Relaxed structures: P6/mmm VB2(10-11) on Pm-3m ThTe(110)

7 cells of VB2(10-11) on 4 of ThTe(110), with [10-1-2] along [001]; the film is strained by +4.3% and −2.9% in the plane and +0.0% along its normal. The learned potential PET-MAD placed the film on the substrate, for up to three pairs of terminations. DFT then relaxed up to 6 Å on each side of the interface, with the rest of the substrate held and the rest of the film rigid, and the same atoms of each slab alone.

The interface (84 B, 20 Te, 20 Th and 42 V atoms), relaxed in r2SCAN+rVV10:
166
Lattice="-7.704 0 0 -3.852 -10.895 0 0 0 38.4" pbc="T T F"
Te -9.64 -8.165 7.315
Te -5.788 -8.165 7.315
Te -5.788 -2.717 7.315
Te -1.936 -2.717 7.315
Th -7.718 -10.887 7.653
Th -3.866 -10.887 7.653
Th -7.718 -5.439 7.653
Th -3.866 -5.439 7.653
Th -7.709 -8.168 10.132
Th -3.857 -8.168 10.132
Th -7.709 -2.72 10.132
Th -3.857 -2.72 10.132
Te -9.636 -10.894 10.189
Te -5.784 -10.894 10.189
Te -5.784 -5.446 10.189
Te -1.932 -5.446 10.189
Te -9.63 -8.171 12.868
Te -5.778 -8.171 12.868
Th -7.704 -5.448 12.868
Th -3.852 -5.448 12.868
Te -5.778 -2.724 12.868
Te -1.926 -2.724 12.868
Th -3.852 0 12.868
Th 0 0 12.868
Te -9.626 -10.893 15.543
Te -9.628 -5.449 15.545
Th -7.725 -8.172 15.601
Th -3.835 -8.171 15.591
Te -5.764 -5.439 15.598
Th -7.702 -2.738 15.586
Th -3.849 -2.708 15.584
Te -1.913 -0.008 15.599
Te -9.677 -8.176 18.244
Te -5.746 -8.171 18.17
Te -1.92 -2.793 18.192
Te -5.776 -2.655 18.192
Th -7.698 -10.808 18.414
Th -7.702 -5.535 18.418
Th -0.047 -0.082 18.549
Th -3.899 -5.362 18.55
B -4.152 -9.719 20.822
B -8.005 -8.163 20.81
B -4.151 -6.609 20.823
B -8.002 -5.033 20.85
B -4.159 -3.53 20.791
B -8.011 -1.903 20.789
B -4.15 -0.398 20.849
V -5.788 -8.163 21.128
V -1.94 -3.485 21.128
V -5.793 -1.948 21.126
V -9.636 -9.705 21.16
B -7.421 -9.719 21.22
V -9.637 -6.618 21.161
B -7.421 -6.607 21.221
V -5.771 -5.056 21.216
B -7.425 -3.469 21.245
B -3.573 -1.962 21.244
V -1.92 -0.374 21.215
B -3.582 -8.164 21.293
B -3.577 -5.056 21.304
B -7.429 -0.375 21.304
B -6.354 -9.711 22.681
B -10.212 -8.164 22.704
B -6.354 -6.616 22.681
B -2.485 -5.051 22.684
B -6.358 -3.481 22.688
B -2.506 -1.951 22.687
B -6.337 -0.381 22.684
V -4.158 -9.716 23.046
V -4.158 -6.61 23.047
V -8.016 -5.042 23.041
V -4.149 -3.508 23.041
V -8.002 -1.924 23.041
V -4.165 -0.385 23.04
V -8.001 -8.163 23.051
B -9.651 -9.717 23.343
B -5.806 -8.163 23.346
B -9.651 -6.611 23.342
B -5.809 -5.05 23.342
B -1.947 -3.491 23.346
B -5.798 -1.941 23.345
B -1.956 -0.382 23.341
B -8.55 -9.722 24.662
B -4.7 -8.163 24.662
B -8.551 -6.605 24.662
B -4.702 -5.051 24.661
B -8.548 -3.492 24.66
B -4.696 -1.938 24.66
B -0.85 -0.381 24.661
V -6.358 -9.723 24.991
V -10.206 -8.166 24.998
V -6.358 -6.609 24.991
V -2.504 -5.055 24.989
V -6.355 -3.494 24.993
V -2.503 -1.944 24.994
V -6.356 -0.381 24.991
B -4.15 -9.721 25.303
B -8.002 -8.164 25.303
B -4.15 -6.608 25.303
B -8.002 -5.051 25.303
B -4.15 -3.495 25.303
B -8.002 -1.938 25.303
B -4.15 -0.382 25.303
B -10.759 -9.721 26.62
B -6.907 -8.164 26.62
B -3.055 -6.608 26.62
B -6.907 -5.051 26.62
B -3.055 -3.495 26.62
B -6.907 -1.938 26.62
B -3.055 -0.382 26.62
V -8.562 -9.721 26.942
V -4.71 -8.165 26.942
V -8.562 -6.608 26.942
V -4.71 -5.052 26.942
V -8.562 -3.495 26.942
V -4.71 -1.939 26.942
V -0.858 -0.383 26.942
B -6.375 -9.721 27.258
B -10.227 -8.164 27.258
B -6.375 -6.608 27.258
B -2.523 -5.051 27.258
B -6.375 -3.495 27.258
B -2.523 -1.938 27.258
B -6.375 -0.382 27.258
B -5.287 -9.721 28.579
B -9.139 -8.164 28.579
B -5.287 -6.608 28.579
B -9.138 -5.051 28.579
B -5.287 -3.495 28.579
B -1.435 -1.939 28.579
B -5.286 -0.382 28.579
V -10.79 -9.721 28.857
V -6.938 -8.165 28.857
V -3.086 -6.608 28.857
V -6.938 -5.052 28.857
V -3.086 -3.495 28.857
V -6.938 -1.939 28.857
V -3.086 -0.383 28.857
B -8.595 -9.72 29.235
B -4.743 -8.164 29.235
B -8.595 -6.608 29.235
B -4.743 -5.051 29.235
B -8.595 -3.495 29.235
B -4.743 -1.938 29.235
B -0.891 -0.382 29.235
V -5.356 -9.722 30.73
V -9.208 -8.165 30.73
V -5.356 -6.609 30.73
V -9.208 -5.053 30.73
V -5.356 -3.496 30.73
V -1.504 -1.94 30.73
V -5.356 -0.383 30.73
B -7.562 -9.721 30.755
B -3.71 -8.165 30.755
B -7.562 -6.608 30.755
B -3.71 -5.052 30.755
B -7.562 -3.496 30.755
B -3.71 -1.939 30.755
B -7.562 -0.383 30.755
B -10.808 -9.723 31.142
B -6.956 -8.167 31.142
B -3.104 -6.61 31.142
B -6.956 -5.054 31.142
B -3.104 -3.497 31.142
B -6.956 -1.941 31.142
B -3.104 -0.385 31.142

The strained slab of P6/mmm VB2(10-11) alone (84 B and 42 V atoms), relaxed in r2SCAN+rVV10:
126
Lattice="-7.704 0 0 -3.852 -10.895 0 0 0 24" pbc="T T F"
B -4.153 -9.715 6.827
B -8.005 -8.159 6.827
B -4.153 -6.602 6.827
B -8.005 -5.046 6.827
B -4.153 -3.489 6.827
B -8.005 -1.933 6.827
B -4.153 -0.377 6.827
V -9.631 -9.716 7.228
B -7.415 -9.716 7.168
V -5.779 -8.159 7.228
B -3.563 -8.159 7.168
V -9.631 -6.603 7.228
B -7.415 -6.603 7.168
V -5.779 -5.046 7.228
B -3.563 -5.046 7.168
B -7.415 -3.49 7.168
V -1.927 -3.49 7.228
V -5.779 -1.933 7.228
B -3.563 -1.933 7.168
B -7.415 -0.377 7.168
V -1.927 -0.377 7.228
B -6.379 -9.718 8.709
B -10.231 -8.161 8.709
B -6.379 -6.605 8.709
B -2.527 -5.048 8.709
B -6.379 -3.492 8.709
B -2.527 -1.935 8.709
B -6.379 -0.379 8.709
V -4.174 -9.715 9.1
V -8.026 -8.159 9.1
V -4.174 -6.602 9.1
V -8.026 -5.046 9.1
V -4.174 -3.489 9.1
V -8.026 -1.933 9.1
V -4.174 -0.376 9.1
B -9.674 -9.717 9.383
B -5.822 -8.161 9.383
B -9.674 -6.604 9.383
B -5.822 -5.048 9.383
B -1.97 -3.491 9.383
B -5.822 -1.935 9.383
B -1.97 -0.379 9.383
B -8.571 -9.718 10.696
B -4.719 -8.161 10.696
B -8.571 -6.605 10.696
B -4.719 -5.048 10.696
B -8.571 -3.492 10.696
B -4.719 -1.935 10.696
B -0.867 -0.379 10.696
V -6.376 -9.723 11.029
V -10.228 -8.166 11.029
V -6.376 -6.61 11.029
V -2.524 -5.054 11.029
V -6.376 -3.497 11.029
V -2.524 -1.941 11.029
V -6.376 -0.384 11.029
B -4.171 -9.72 11.337
B -8.023 -8.163 11.337
B -4.171 -6.607 11.337
B -8.023 -5.05 11.337
B -4.171 -3.494 11.337
B -8.023 -1.937 11.337
B -4.171 -0.381 11.337
B -10.78 -9.72 12.654
B -6.928 -8.163 12.654
B -3.076 -6.607 12.654
B -6.928 -5.05 12.654
B -3.076 -3.494 12.654
B -6.928 -1.938 12.654
B -3.076 -0.381 12.654
V -8.583 -9.72 12.975
V -4.731 -8.164 12.975
V -8.583 -6.607 12.975
V -4.731 -5.051 12.975
V -8.583 -3.494 12.975
V -4.731 -1.938 12.975
V -0.879 -0.382 12.975
B -6.396 -9.72 13.292
B -10.248 -8.163 13.292
B -6.396 -6.607 13.292
B -2.544 -5.05 13.292
B -6.396 -3.494 13.292
B -2.544 -1.937 13.292
B -6.396 -0.381 13.292
B -5.308 -9.72 14.613
B -9.16 -8.163 14.613
B -5.308 -6.607 14.613
B -9.16 -5.051 14.613
B -5.308 -3.494 14.613
B -1.456 -1.938 14.613
B -5.308 -0.381 14.613
V -10.811 -9.72 14.891
V -6.959 -8.164 14.891
V -3.107 -6.607 14.891
V -6.959 -5.051 14.891
V -3.107 -3.494 14.891
V -6.959 -1.938 14.891
V -3.107 -0.382 14.891
B -8.616 -9.72 15.269
B -4.764 -8.163 15.269
B -8.616 -6.607 15.269
B -4.764 -5.05 15.269
B -8.616 -3.494 15.269
B -4.764 -1.937 15.269
B -0.912 -0.381 15.269
B -7.583 -9.72 16.788
V -5.377 -9.721 16.764
V -9.229 -8.165 16.764
B -3.731 -8.164 16.788
B -7.583 -6.607 16.788
V -5.377 -6.608 16.764
V -9.229 -5.052 16.764
B -3.731 -5.051 16.788
B -7.583 -3.495 16.788
V -5.377 -3.495 16.764
B -3.731 -1.938 16.788
V -1.525 -1.939 16.764
B -7.583 -0.382 16.788
V -5.377 -0.382 16.764
B -10.829 -9.722 17.175
B -6.977 -8.166 17.175
B -3.125 -6.609 17.175
B -6.977 -5.053 17.175
B -3.125 -3.496 17.175
B -6.977 -1.94 17.175
B -3.125 -0.384 17.175
